Relaxed structures: Al0.625Ga0.375P0.375Sb0.625/InP on InP(001)

Each layer is strained to the substrate's lattice, and an alloy is one quasirandom cell.

Bulk Al0.625Ga0.375P0.375Sb0.625, strained in its (001) plane (10 Al, 6 Ga, 6 P and 10 Sb atoms), relaxed in r2SCAN+rVV10:
32
Lattice="8.3226 0 0 0 8.3226 0 0 0 11.728" pbc="T T T"
Ga 4.146 3.977 0.562
Ga 8.32 4.17 0.645
Ga 4.007 0.15 0.705
Al 0.173 0.009 0.832
Sb 6.227 0.049 2.194
P 2.099 0.071 2.2
Sb 2.081 4.122 2.188
Sb 6.231 4.091 2.18
Al 2.1 6.422 3.536
Al 1.951 1.929 3.702
Al 6.214 6.229 3.701
Al 6.421 2.071 3.87
P 0.078 2.016 5.227
Sb 4.133 2.037 5.188
Sb 0.052 6.268 5.213
Sb 4.101 6.296 5.227
Al 0.172 3.982 6.611
Al 0.017 0.144 6.749
Ga 3.993 4.146 6.679
Al 4.156 0.029 6.853
P 2.079 0.047 8.068
P 6.245 0.079 8.063
P 2.079 4.098 8.067
Sb 6.232 4.125 8.066
Al 2.072 6.236 9.251
Ga 2.185 2.069 9.432
Al 6.253 6.437 9.403
Ga 6.091 1.944 9.564
Sb 0.022 2.037 10.922
P 4.097 2.018 10.909
Sb 0.054 6.304 10.911
Sb 4.114 6.271 10.927

A superlattice of the two layers (15 Al, 9 Ga, 24 In, 32 P and 16 Sb atoms), relaxed in r2SCAN:
96
Lattice="8.3226 0 0 0 8.3226 0 0 0 35.2506" pbc="T T T"
Ga 0.017 4.171 0.64
Al 0.12 0.002 0.711
Ga 4.145 4.112 0.72
Ga 4.049 0.04 0.811
P 2.032 0.039 2.149
Sb 6.279 0.023 2.23
Sb 6.282 4.119 2.227
Sb 2.042 4.143 2.252
Al 2.048 6.447 3.555
Al 1.935 1.896 3.673
Al 6.258 6.233 3.754
Al 6.434 2.067 3.868
P 0.084 2.009 5.224
Sb 4.127 2.027 5.151
Sb 4.091 6.302 5.198
Sb 0.061 6.273 5.278
Al 0.178 3.968 6.613
Ga 3.987 4.141 6.641
Al 4.155 0.03 6.827
Al 0.019 0.157 6.759
P 2.086 0.054 8.049
P 6.239 0.085 8.041
P 2.088 4.095 8.046
Sb 6.224 4.125 8.038
Al 2.078 6.239 9.217
Ga 2.189 2.07 9.406
Al 6.251 6.441 9.372
Ga 6.089 1.945 9.536
Sb 0.025 2.039 10.889
P 4.094 2.02 10.867
Sb 0.058 6.314 10.872
Sb 4.112 6.279 10.889
Ga 4.145 3.977 12.231
Ga 8.316 4.179 12.33
Ga 3.994 0.162 12.39
Al 0.187 0.014 12.528
Sb 6.22 0.061 13.847
Sb 6.217 4.088 13.843
P 2.106 0.086 13.912
Sb 2.09 4.124 13.852
Al 2.129 6.407 15.209
Al 6.169 6.239 15.331
Al 1.949 1.965 15.41
Al 6.415 2.067 15.531
Sb 0.022 6.257 16.77
P 0.05 2.046 16.866
Sb 4.151 2.061 16.869
Sb 4.111 6.269 16.906
In 0.002 0.079 18.511
In 0.037 4.061 18.462
In 4.127 4.143 18.647
In 4.167 0.023 18.694
P 6.29 4.139 19.992
P 2.036 0.017 20.061
P 6.295 0.019 20.059
P 2.03 4.135 20.059
In 2.064 2.075 21.549
In 6.259 2.097 21.525
In 2.044 6.239 21.502
In 6.284 6.223 21.48
P 4.169 6.235 22.923
P 4.168 2.081 22.976
P 8.317 2.082 23.016
P 8.319 6.235 23.002
In 4.163 4.172 24.43
In 4.165 8.306 24.424
In 0.001 4.162 24.47
In 8.321 8.317 24.464
P 2.092 4.162 25.914
P 6.233 4.162 25.912
P 2.091 8.316 25.913
P 6.233 8.316 25.912
In 2.085 2.08 27.381
In 6.24 2.078 27.374
In 2.085 6.236 27.386
In 6.239 6.238 27.378
P 4.168 2.084 28.845
P 8.319 2.083 28.849
P 4.167 6.235 28.847
P 8.318 6.233 28.841
In 4.181 4.159 30.319
In 8.305 4.164 30.328
In 4.166 8.322 30.297
In 8.321 8.313 30.305
P 2.089 4.167 31.76
P 6.236 4.168 31.829
P 2.088 8.312 31.754
P 6.237 8.314 31.769
In 2.079 2.079 33.198
In 2.112 6.239 33.232
In 6.24 2.049 33.257
In 6.218 6.272 33.288
P 0.026 2.064 34.698
P 4.132 2.054 34.713
P 0.029 6.268 34.698
P 4.138 6.258 34.789
